Relaxed structures from a DFT study of Hg on Zr's site in ZrO2 (P21/c)

They can include metastable forms and reference structures, such as a clean host or a free molecule. Learned potentials proposed many of the starting structures, and made any amorphous part.

A periodic cell (HgO96Zr47, charge -1, net moment 1 μB), relaxed in HSE06:
144
Lattice="-4.2917 -10.4497 -5.2508 4.2917 -10.4497 5.2508 -11.1685 5.2249 5.2802" pbc="T T T"
Zr -3.379 -10.237 -3.725
O -4.939 -9.11 -2.746
O -4.475 -11.79 -2.516
O -4.496 -6.578 -2.488
O -2.614 -14.799 -1.844
O -7.77 -9.558 -1.835
O -2.636 -9.589 -1.804
O -2.643 -4.32 -1.83
Zr -6.069 -10.679 -1.553
Zr -6.056 -5.453 -1.514
Zr -3.758 -13.271 -1.116
Zr -8.949 -8.082 -1.066
Zr -3.809 -8.062 -1.092
O -2.041 -12.231 -0.873
O -2.108 -17.388 -0.789
O -7.274 -12.158 -0.778
O -12.396 -6.956 -0.786
O -7.237 -6.971 -0.759
O -2.103 -6.966 -0.802
O -0.205 -19.637 -0.125
O -5.369 -14.367 -0.143
O -0.216 -14.419 -0.122
O -10.516 -9.196 -0.081
O -5.389 -9.2 -0.125
O -0.248 -9.186 -0.134
O -10.561 -3.981 -0.105
O -5.383 -3.989 -0.11
O -0.215 -3.963 -0.129
O -4.941 -11.736 0.077
O -10.071 -6.513 0.127
O -4.915 -6.51 0.147
O -4.835 -1.372 0.256
O -3.045 -13.974 0.789
O -8.169 -8.762 0.824
O -3.084 -8.713 0.844
O -13.358 -3.492 0.835
O -8.23 -3.543 0.835
O -3.038 -3.491 0.785
Zr -1.342 -18.082 1.099
Zr -6.496 -12.862 1.097
Zr -1.302 -12.818 1.116
Zr -11.639 -7.62 1.118
Zr -6.47 -7.614 1.119
Zr -11.643 -2.389 1.132
Zr -6.489 -2.385 1.088
Zr -1.348 -2.386 1.067
Zr -1.367 -7.603 1.157
Zr -4.24 -10.317 1.411
Zr -4.227 -15.456 1.516
Zr 0.89 -15.447 1.548
Zr -9.417 -5.015 1.533
Zr -4.23 -4.963 1.512
Zr 0.922 -5.022 1.509
Zr -4.259 0.191 1.51
O -2.564 -11.344 1.588
Zr -9.397 -10.242 1.559
Zr 0.854 -10.248 1.556
O -2.544 -16.602 1.84
O -12.82 -6.101 1.825
O -7.701 -6.135 1.839
O -2.469 -5.98 1.777
O -7.691 -0.886 1.84
O -2.509 -0.893 1.83
O -7.668 -11.356 1.854
O -5.819 -14.36 2.485
O -0.711 -14.366 2.515
O -10.95 -9.113 2.532
O -0.519 -8.981 2.453
O -10.976 -3.879 2.526
O -5.814 -3.87 2.521
O -0.634 -3.856 2.497
O -0.063 -11.879 2.611
O -5.647 -9.124 2.575
O -5.829 1.33 2.561
O -5.329 -11.81 2.735
O -10.502 -6.582 2.746
O -5.353 -17.056 2.76
O -10.502 -11.793 2.79
O -5.402 -6.541 2.767
O -0.183 -6.497 2.77
O -10.521 -1.334 2.773
O -5.375 -1.326 2.806
O -3.523 -14.868 3.436
O -8.627 -14.788 3.44
O -8.604 -9.561 3.438
O 1.708 -9.553 3.423
O -8.662 -4.339 3.437
O -3.465 -4.287 3.413
O -8.628 0.91 3.417
O -2.881 -7.886 3.543
Zr -6.915 -15.91 3.732
Zr -6.909 -10.705 3.739
Zr -12.06 -5.448 3.747
Zr -6.964 -5.417 3.728
Zr -1.688 -5.321 3.67
Zr -12.074 -10.684 3.766
Hg -2.398 -10.329 3.832
Zr -12.115 -0.214 3.758
Zr -6.928 -0.232 3.757
Zr 0.402 -13.193 4.134
Zr 0.47 -8.09 4.149
Zr -9.829 -13.284 4.185
Zr -4.662 -13.323 4.173
Zr -9.833 -8.061 4.168
Zr -4.846 -7.98 4.223
Zr -9.859 -2.838 4.197
Zr -4.692 -2.827 4.161
Zr -9.833 2.393 4.17
O 2.207 -12.172 4.434
O -2.953 -12.369 4.467
O -8.105 -12.178 4.478
O -8.099 -6.966 4.465
O -3.085 -6.775 4.502
O -8.132 -1.717 4.477
O -6.241 -3.969 5.148
O -6.282 -9.204 5.163
O -1.026 -9.09 5.267
O -10.92 -6.488 5.336
O -10.937 -11.728 5.409
O -5.778 -11.728 5.386
O -5.804 -6.504 5.399
O -0.702 -6.461 5.363
O -10.952 -1.28 5.413
O -5.797 -1.283 5.415
O -10.926 3.953 5.392
O 1.3 -8.781 6.032
O -3.901 -8.744 5.989
O -9.058 -3.519 6.05
O -9.084 -8.723 6.075
O -3.911 -3.515 6.059
O -9.052 1.712 6.061
Zr -2.143 -7.659 6.424
Zr -7.402 -7.611 6.402
Zr -7.373 -2.411 6.372
Zr -5.109 -10.233 6.802
Zr -5.103 -5.003 6.811
O -8.553 -11.335 7.105
O -8.509 -6.084 7.09
O -3.395 -6.135 7.074
O -8.534 -0.897 7.105
O -6.677 -9.099 7.782
O -6.655 -3.874 7.781
O -6.2 -6.567 8.022
Zr -7.782 -5.441 8.999

A periodic cell (HgO96Zr47), relaxed in HSE06:
144
Lattice="-4.2917 -10.4497 -5.2508 4.2917 -10.4497 5.2508 -11.1685 5.2249 5.2802" pbc="T T T"
Zr -3.385 -10.227 -3.72
O -4.956 -9.101 -2.742
O -4.48 -11.785 -2.486
O -4.502 -6.563 -2.49
O -2.589 -14.739 -1.836
O -7.775 -9.569 -1.837
O -2.62 -9.547 -1.835
O -2.618 -4.32 -1.829
Zr -6.073 -10.682 -1.526
Zr -6.068 -5.458 -1.508
Zr -3.809 -13.281 -1.091
Zr -8.964 -8.079 -1.113
Zr -3.817 -8.058 -1.094
O -2.096 -17.381 -0.795
O -7.252 -12.176 -0.774
O -7.259 -6.951 -0.781
O -12.411 -6.927 -0.764
O -2.114 -6.933 -0.812
O -2.118 -12.131 -0.736
O -0.201 -9.177 -0.18
O -0.232 -19.632 -0.118
O -5.36 -14.416 -0.113
O -0.233 -14.392 -0.111
O -10.527 -9.177 -0.126
O -5.396 -9.186 -0.115
O -10.56 -3.964 -0.102
O -5.372 -4.016 -0.101
O -0.213 -3.947 -0.121
O -4.931 -11.72 0.139
O -10.079 -6.504 0.143
O -4.928 -6.527 0.148
O -4.807 -1.444 0.303
O -3.035 -13.959 0.808
O -3.039 -8.765 0.804
O -8.199 -8.746 0.792
O -8.23 -3.561 0.838
O -3.006 -3.559 0.792
O -13.362 -3.508 0.818
Zr -1.356 -18.076 1.099
Zr -6.498 -12.854 1.126
Zr -1.308 -12.882 1.098
Zr -11.644 -7.613 1.123
Zr -6.517 -7.596 1.117
Zr -1.335 -7.565 1.071
Zr -11.645 -2.396 1.119
Zr -6.515 -2.387 1.098
Zr -1.323 -2.4 1.103
Zr -4.248 -15.469 1.539
Zr 0.916 -15.455 1.55
Zr -9.392 -10.225 1.543
Zr -4.345 -10.202 1.489
Zr 0.953 -10.177 1.491
Zr -9.424 -5.011 1.54
Zr -4.251 -5.004 1.541
Zr 0.912 -4.991 1.533
Zr -4.245 0.149 1.502
O -2.531 -16.578 1.831
O -2.507 -0.903 1.848
O -2.589 -11.376 1.851
O -7.688 -11.348 1.855
O -12.845 -6.128 1.873
O -7.707 -6.137 1.865
O -2.545 -6.133 1.857
O -7.705 -0.896 1.861
O -0.452 -8.899 2.363
O -5.815 -14.347 2.5
O -0.642 -14.287 2.526
O -10.954 -9.108 2.523
O -5.811 -9.092 2.517
O -10.971 -3.879 2.512
O -5.81 -3.887 2.528
O -0.648 -3.859 2.515
O -5.8 1.335 2.453
O -5.363 -17.026 2.763
O -10.509 -11.786 2.786
O -5.371 -11.788 2.757
O -0.248 -11.678 2.812
O -10.522 -6.572 2.793
O -5.373 -6.554 2.775
O -0.189 -6.466 2.771
O -10.514 -1.336 2.764
O -5.374 -1.329 2.815
O -8.632 -14.775 3.437
O -3.499 -14.833 3.424
O -3.593 -9.574 3.432
O -8.623 -9.542 3.435
O 1.728 -9.532 3.397
O -8.642 -4.327 3.437
O -3.476 -4.32 3.427
O -8.629 0.917 3.422
Hg -1.85 -10.521 3.501
Zr -6.937 -5.423 3.741
Zr -1.767 -5.441 3.738
Zr -12.082 -0.199 3.744
Zr -6.926 -0.221 3.743
Zr -6.913 -15.89 3.751
Zr -12.066 -10.666 3.755
Zr -6.924 -10.685 3.755
Zr -12.078 -5.439 3.76
Zr 0.511 -8.047 4.101
Zr -9.825 -2.822 4.15
Zr -9.836 -13.285 4.183
Zr -4.644 -13.286 4.187
Zr 0.447 -13.259 4.225
Zr -9.816 -8.057 4.177
Zr -4.72 -7.994 4.209
Zr -4.682 -2.833 4.164
Zr -9.819 2.394 4.175
O -2.979 -12.318 4.526
O -8.13 -12.162 4.482
O 2.187 -12.164 4.472
O -2.973 -6.953 4.466
O -8.121 -6.931 4.495
O -8.118 -1.694 4.488
O -1.064 -9.317 4.998
O -6.256 -9.175 5.15
O -6.24 -3.954 5.154
O -10.952 -11.715 5.414
O -5.799 -11.719 5.394
O -10.938 -6.5 5.44
O -5.789 -6.495 5.399
O -0.652 -6.537 5.384
O -10.94 -1.253 5.394
O -5.787 -1.268 5.416
O -10.934 3.955 5.41
O 1.195 -8.737 6.02
O -9.022 -3.509 6.026
O -9.066 -8.739 6.067
O -3.925 -8.722 6.054
O -3.91 -3.515 6.062
O -9.047 1.713 6.059
Zr -7.365 -7.62 6.387
Zr -2.223 -7.61 6.37
Zr -7.341 -2.375 6.379
Zr -5.107 -10.23 6.793
Zr -5.11 -4.993 6.808
O -8.55 -11.34 7.107
O -8.555 -6.139 7.127
O -3.399 -6.131 7.101
O -8.553 -0.899 7.125
O -6.677 -9.107 7.779
O -6.665 -3.875 7.78
O -6.215 -6.567 8.024
Zr -7.782 -5.456 9.012

A periodic cell (HgO96Zr47, charge -2), relaxed in HSE06:
144
Lattice="-4.2917 -10.4497 -5.2508 4.2917 -10.4497 5.2508 -11.1685 5.2249 5.2802" pbc="T T T"
Zr -3.381 -10.227 -3.725
O -4.937 -9.104 -2.739
O -4.474 -11.783 -2.498
O -4.488 -6.567 -2.492
O -2.622 -14.793 -1.831
O -7.767 -9.557 -1.818
O -2.621 -9.569 -1.822
O -2.628 -4.314 -1.838
Zr -6.053 -10.68 -1.515
Zr -6.064 -5.452 -1.514
Zr -3.807 -13.282 -1.097
Zr -8.977 -8.07 -1.085
Zr -3.808 -8.057 -1.09
O -2.063 -12.226 -0.868
O -2.09 -17.388 -0.787
O -7.276 -12.156 -0.774
O -12.405 -6.952 -0.78
O -7.258 -6.966 -0.788
O -2.098 -6.932 -0.812
O -0.206 -19.633 -0.124
O -5.395 -14.39 -0.119
O -0.22 -14.412 -0.122
O -10.552 -9.184 -0.092
O -5.372 -9.186 -0.118
O -0.231 -9.181 -0.144
O -10.558 -3.965 -0.099
O -5.375 -3.987 -0.107
O -0.22 -3.958 -0.126
O -4.95 -11.731 0.109
O -10.079 -6.5 0.13
O -4.928 -6.507 0.135
O -4.813 -1.372 0.271
O -3.051 -13.978 0.788
O -8.23 -8.735 0.809
O -3.043 -8.703 0.789
O -13.362 -3.485 0.836
O -3.017 -3.54 0.789
O -8.238 -3.529 0.857
Zr -1.327 -18.068 1.109
Zr -6.492 -12.841 1.112
Zr -1.334 -12.814 1.106
Zr -11.647 -7.617 1.118
Zr -6.505 -7.62 1.116
Zr -1.327 -7.599 1.107
Zr -11.642 -2.381 1.121
Zr -6.498 -2.391 1.106
Zr -1.344 -2.393 1.096
Zr -4.241 -15.449 1.532
Zr 0.897 -15.435 1.537
Zr -4.234 -10.223 1.522
Zr 0.888 -10.24 1.538
Zr -9.416 -5.011 1.543
Zr -4.241 -4.996 1.526
Zr 0.901 -5.003 1.535
Zr -4.238 0.214 1.542
O -2.576 -11.363 1.632
Zr -9.408 -10.233 1.555
O -2.532 -16.585 1.838
O -12.823 -6.093 1.827
O -2.534 -6.118 1.849
O -7.69 -0.884 1.847
O -7.707 -11.356 1.852
O -7.697 -6.125 1.851
O -2.511 -0.903 1.857
O -0.529 -8.972 2.449
O -0.698 -14.354 2.515
O -5.821 -14.344 2.504
O -10.975 -9.106 2.529
O -5.935 -9.1 2.489
O -10.969 -3.879 2.524
O -5.815 -3.887 2.518
O -0.652 -3.86 2.508
O -0.053 -11.871 2.637
O -5.823 1.33 2.553
O -5.365 -17.038 2.756
O -10.519 -11.792 2.784
O -5.371 -11.802 2.751
O -10.51 -6.579 2.753
O -5.365 -6.558 2.762
O -0.195 -6.504 2.773
O -10.519 -1.34 2.771
O -5.375 -1.337 2.807
O -3.518 -14.845 3.447
O 1.7 -9.557 3.426
O -3.671 -9.494 3.37
O -3.484 -4.315 3.425
O -8.648 0.891 3.445
O -8.638 -14.78 3.454
O -8.658 -9.574 3.452
O -8.652 -4.348 3.453
Zr -6.92 -15.896 3.735
Zr -6.912 -10.658 3.73
Zr -12.073 -5.453 3.747
Zr -6.932 -5.44 3.742
Zr -1.77 -5.44 3.746
Zr -12.089 -0.207 3.744
Zr -12.075 -10.668 3.761
Hg -1.806 -10.594 3.794
Zr -6.928 -0.222 3.752
Zr 0.437 -13.24 4.147
Zr -9.824 -13.274 4.181
Zr -4.664 -13.29 4.181
Zr -9.837 -8.057 4.174
Zr 0.493 -8.062 4.16
Zr -4.701 -8.04 4.163
Zr -9.838 -2.841 4.178
Zr -4.686 -2.831 4.165
Zr -9.832 2.392 4.176
O -2.967 -12.35 4.499
O -8.112 -12.168 4.478
O 2.207 -12.174 4.453
O -8.114 -6.957 4.465
O -2.964 -6.93 4.483
O -8.125 -1.721 4.475
O -6.25 -3.944 5.142
O -6.254 -9.173 5.153
O -0.997 -9.063 5.264
O -10.932 -11.716 5.409
O -5.787 -11.71 5.391
O -10.934 -6.481 5.352
O -5.814 -6.465 5.405
O -0.627 -6.458 5.385
O -10.939 -1.265 5.404
O -5.803 -1.267 5.411
O -10.932 3.955 5.407
O 1.321 -8.775 6.046
O -9.075 -8.714 6.074
O -3.918 -8.718 6.07
O -9.061 -3.507 6.059
O -3.92 -3.506 6.062
O -9.07 1.729 6.079
Zr -7.361 -7.605 6.377
Zr -2.182 -7.625 6.364
Zr -7.368 -2.397 6.375
Zr -5.103 -10.218 6.79
Zr -5.107 -4.999 6.801
O -8.547 -11.324 7.098
O -8.507 -6.085 7.091
O -3.4 -6.105 7.102
O -8.549 -0.89 7.107
O -6.676 -9.098 7.776
O -6.663 -3.873 7.778
O -6.206 -6.569 8.033
Zr -7.782 -5.446 9.005

A periodic cell (HgO96Zr47, charge -3, net moment 1 μB), relaxed in HSE06:
144
Lattice="-4.2917 -10.4497 -5.2508 4.2917 -10.4497 5.2508 -11.1685 5.2249 5.2802" pbc="T T T"
Zr -3.378 -10.232 -3.78
O -4.949 -9.115 -2.774
O -4.477 -11.773 -2.509
O -4.507 -6.56 -2.525
O -2.566 -9.498 -2.018
O -2.645 -4.297 -1.851
O -2.619 -14.768 -1.837
O -7.762 -9.548 -1.833
Zr -6.056 -10.68 -1.52
Zr -6.059 -5.461 -1.511
Zr -3.814 -8.091 -1.181
Zr -3.804 -13.264 -1.098
Zr -8.967 -8.08 -1.076
O -2.109 -17.385 -0.791
O -2.109 -12.153 -0.819
O -7.279 -12.136 -0.762
O -12.421 -6.958 -0.772
O -7.251 -6.971 -0.766
O -2.167 -6.906 -0.781
O -0.201 -19.64 -0.152
O -0.214 -9.21 -0.156
O -5.389 -14.366 -0.123
O -0.225 -14.412 -0.118
O -10.537 -9.195 -0.09
O -5.368 -9.156 -0.125
O -10.564 -3.978 -0.099
O -5.376 -4.009 -0.101
O -0.231 -3.982 -0.133
O -4.945 -11.702 0.104
O -10.09 -6.518 0.143
O -4.912 -6.53 0.138
O -4.828 -1.378 0.278
O -2.879 -9.002 0.402
O -3.052 -13.97 0.795
O -8.199 -8.757 0.81
O -13.339 -3.511 0.763
O -3.024 -3.529 0.777
O -8.252 -3.538 0.865
Zr -1.349 -18.068 1.079
Zr -6.468 -12.819 1.116
Zr -11.665 -7.638 1.117
Zr -6.485 -7.625 1.12
Zr -11.652 -2.378 1.123
Zr -6.49 -2.411 1.099
Zr -1.358 -2.395 1.086
Zr -1.35 -12.769 1.158
Zr -1.491 -7.702 1.166
Zr -4.23 -15.443 1.532
Zr 0.882 -15.421 1.54
Zr 0.865 -10.251 1.548
Zr -4.15 -10.153 1.512
Zr -4.235 -4.986 1.514
Zr 0.86 -5.044 1.534
Zr -4.257 0.203 1.519
Zr -9.402 -10.238 1.563
Zr -9.423 -5.016 1.55
O -2.547 -16.603 1.842
O -2.606 -11.375 1.751
O -12.847 -6.146 1.82
O -7.712 -6.143 1.85
O -2.524 -6.074 1.838
O -7.688 -0.888 1.825
O -7.7 -11.361 1.863
O -2.522 -0.913 1.86
O -0.498 -8.981 2.439
O -0.727 -14.354 2.522
O -5.817 -14.346 2.502
O -10.972 -9.11 2.532
O -5.834 -9.146 2.533
O -10.973 -3.873 2.515
O -5.821 -3.881 2.513
O -0.652 -3.85 2.5
O -0.032 -11.88 2.619
O -5.822 1.329 2.556
O -3.331 -8.558 2.686
O -5.366 -17.041 2.78
O -10.525 -11.78 2.776
O -5.355 -11.81 2.773
O -10.534 -6.576 2.764
O -5.396 -6.538 2.754
O -0.216 -6.498 2.828
O -10.54 -1.329 2.791
O -5.378 -1.333 2.814
O -8.629 -14.767 3.434
O -8.638 -9.555 3.44
O 1.723 -9.55 3.412
O -3.48 -4.279 3.401
O -8.632 0.902 3.414
O -3.535 -14.891 3.459
O -8.661 -4.342 3.451
Zr -6.89 -10.657 3.737
Zr -12.089 -5.441 3.736
Zr -6.946 -5.435 3.739
Zr -6.928 -0.226 3.748
Zr -6.931 -15.908 3.751
Zr -12.089 -10.667 3.761
Zr -1.765 -5.412 3.757
Zr -12.134 -0.233 3.772
Zr 0.396 -13.193 4.137
Hg -2.559 -10.335 4.113
Zr 0.468 -8.09 4.136
Zr -4.63 -7.989 4.123
Zr -9.819 -13.27 4.161
Zr -4.676 -13.325 4.175
Zr -9.848 -8.057 4.185
Zr -9.867 -2.839 4.201
Zr -4.683 -2.826 4.167
Zr -9.843 2.371 4.169
O 2.192 -12.162 4.448
O -2.907 -12.489 4.451
O -8.113 -12.147 4.482
O -8.122 -6.951 4.466
O -8.144 -1.702 4.481
O -2.993 -6.791 4.586
O -6.224 -9.17 5.141
O -6.243 -3.941 5.134
O -1.02 -9.057 5.259
O -10.942 -11.719 5.395
O -5.784 -11.725 5.404
O -10.951 -6.494 5.351
O -5.796 -6.466 5.376
O -0.621 -6.449 5.414
O -5.806 -1.271 5.414
O -10.939 3.927 5.378
O -11.008 -1.317 5.452
O 1.314 -8.798 6.022
O -9.046 -3.522 6.049
O -9.058 -8.733 6.059
O -3.905 -8.682 6.057
O -3.899 -3.509 6.053
O -9.073 1.677 6.054
Zr -7.345 -7.609 6.36
Zr -2.16 -7.588 6.393
Zr -7.381 -2.398 6.369
Zr -5.102 -10.206 6.778
Zr -5.094 -4.995 6.789
O -8.583 -11.356 7.117
O -8.496 -6.097 7.081
O -3.406 -6.11 7.146
O -8.572 -0.907 7.12
O -6.676 -9.1 7.767
O -6.649 -3.871 7.759
O -6.191 -6.575 8.013
Zr -7.782 -5.459 8.979
